Relaxed point defects in HgAgCaLaO4 (P2/m)

Each is one defect in a periodic cell, named by the atoms that it adds and removes. Nearby atoms may have rearranged, and its site needn't be the most stable one. Unless it was free, the lattice is the bulk crystal's, which may come from another functional.

Na in place of one Ca atom (Ag6Ca5Hg6La6NaO24, charge -1), loosely relaxed in r2SCAN:
48
Lattice="6.335 -7.4444 0.1716 1.9291 7.4444 -6.1625 4.4059 7.4444 6.3342" pbc="T T T"
O 5.127 1.856 -4.121
O 5.241 5.603 -4.061
O 8.353 -0.09 -4.023
O 8.356 3.83 -4.026
La 4.174 0.029 -3.007
La 4.177 3.703 -3.02
La 4.089 7.455 -2.976
Ca 7.308 -1.875 -2.913
Na 7.298 1.855 -2.903
Ca 7.292 5.598 -2.912
La 10.425 3.715 -2.818
O 3.039 1.863 -1.936
O 3.025 5.556 -1.941
O 6.271 -3.749 -1.82
O 6.242 -0.105 -1.8
O 6.242 3.821 -1.797
O 9.358 5.611 -1.762
O 6.278 7.468 -1.813
O 9.473 1.871 -1.711
Ag 3.165 -1.843 0.076
Ag 3.168 1.86 0.087
Ag 3.17 5.564 0.084
Hg 6.347 -3.694 0.166
Hg 6.322 -0.025 0.17
Hg 6.324 3.753 0.172
Hg 6.334 7.46 0.172
Ag 9.426 9.3 0.207
Hg 6.334 11.15 0.167
Hg 6.344 14.857 0.169
Ag 9.577 1.866 0.297
Ag 9.502 5.585 0.258
O 3.291 1.864 2.109
O 3.319 5.582 2.11
O 6.397 0.027 2.155
O 6.398 3.723 2.159
O 6.391 7.433 2.157
O 6.393 11.145 2.151
O 9.663 1.86 2.321
O 9.641 5.562 2.281
Ca 5.351 1.868 3.231
La 8.541 -0.01 3.32
La 8.536 3.721 3.349
Ca 5.367 5.584 3.251
Ca 5.391 9.3 3.267
O 7.414 1.854 4.345
O 4.35 3.733 4.344
O 4.344 7.447 4.343
O 7.427 5.588 4.381

Na in place of one Ca atom (Ag6Ca5Hg6La6NaO24, charge +1), loosely relaxed in r2SCAN:
48
Lattice="6.335 -7.4444 0.1716 1.9291 7.4444 -6.1625 4.4059 7.4444 6.3342" pbc="T T T"
O 7.38 0.354 -4.154
O 6.068 1.097 -4.209
O 8.319 3.832 -3.977
O 5.217 5.632 -4.045
La 4.113 3.853 -2.968
La 4.159 7.544 -3.006
Ca 7.198 -1.908 -2.864
La 4.161 -0.085 -2.916
Ca 7.297 5.609 -2.852
Na 7.376 2.039 -2.52
O 2.99 5.644 -2.056
O 3.155 1.904 -2.035
O 6.289 -3.781 -1.776
O 6.147 3.852 -1.766
O 9.417 5.633 -1.774
O 6.179 7.475 -1.81
O 6.21 -0.156 -1.709
O 9.511 1.868 -1.737
Ag 3.231 1.885 0.015
Ag 3.159 5.624 -0.001
Ag 3.156 -1.816 0.097
Hg 6.334 -3.707 0.214
Hg 6.273 3.747 0.209
Hg 6.299 7.463 0.177
Hg 12.345 7.529 0.235
Ag 9.779 8.941 0.196
Hg 6.309 11.208 0.154
Hg 6.255 -0.067 0.252
Ag 9.614 1.882 0.284
Ag 9.523 5.593 0.255
O 3.3 1.869 2.048
O 3.354 5.587 2.025
O 6.414 11.21 2.143
O 6.355 0.03 2.227
O 6.413 3.679 2.186
O 6.462 7.456 2.154
O 9.691 1.874 2.314
O 9.598 5.516 2.289
La 8.551 -0.019 3.204
Ca 5.397 5.56 3.219
Ca 5.425 9.313 3.242
La 8.523 -3.698 3.299
Ca 5.348 1.875 3.281
La 8.535 3.689 3.375
O 4.335 3.754 4.335
O 4.43 7.415 4.298
O 7.403 1.823 4.429
O 7.446 5.586 4.406

Na in place of one Ca atom (Ag6Ca5Hg6La6NaO24, atomic moments summing to 0.9 μB), loosely relaxed in r2SCAN:
48
Lattice="6.335 -7.4444 0.1716 1.9291 7.4444 -6.1625 4.4059 7.4444 6.3342" pbc="T T T"
O 5.122 1.861 -4.145
O 5.236 5.606 -4.075
O 8.372 -0.103 -4.033
O 8.366 3.822 -4.036
La 4.175 0.014 -3.005
La 4.172 3.7 -3.018
La 4.1 7.452 -2.998
Ca 7.306 -1.877 -2.929
Na 7.301 1.862 -2.908
Ca 7.308 5.591 -2.915
La 10.431 3.713 -2.834
O 3.053 1.855 -1.943
O 3.041 5.545 -1.938
O 6.269 -3.755 -1.833
O 6.244 -0.105 -1.81
O 6.24 3.813 -1.811
O 9.375 5.596 -1.765
O 6.279 7.462 -1.826
O 9.481 1.856 -1.706
Ag 3.171 -1.84 0.073
Ag 3.171 1.855 0.078
Ag 3.174 5.554 0.076
Hg 6.355 -3.703 0.155
Hg 6.324 -0.027 0.162
Hg 6.327 3.755 0.162
Hg 6.344 7.448 0.161
Ag 9.432 9.298 0.197
Hg 6.336 11.153 0.159
Ag 9.576 1.863 0.288
Ag 9.506 5.579 0.25
O 6.408 0.024 2.149
O 3.286 1.862 2.1
O 6.407 3.72 2.149
O 3.311 5.577 2.09
O 6.402 7.426 2.149
O 6.401 11.139 2.145
O 9.653 1.861 2.297
O 9.636 5.565 2.267
Ca 5.354 1.865 3.218
Ca 5.375 5.579 3.238
La 8.54 -0.023 3.321
La 8.543 3.728 3.328
Ca 5.396 9.293 3.261
O 4.35 3.732 4.334
O 4.343 7.439 4.33
O 7.432 1.847 4.352
O 7.441 5.581 4.39
Hg 4.428 7.404 6.319
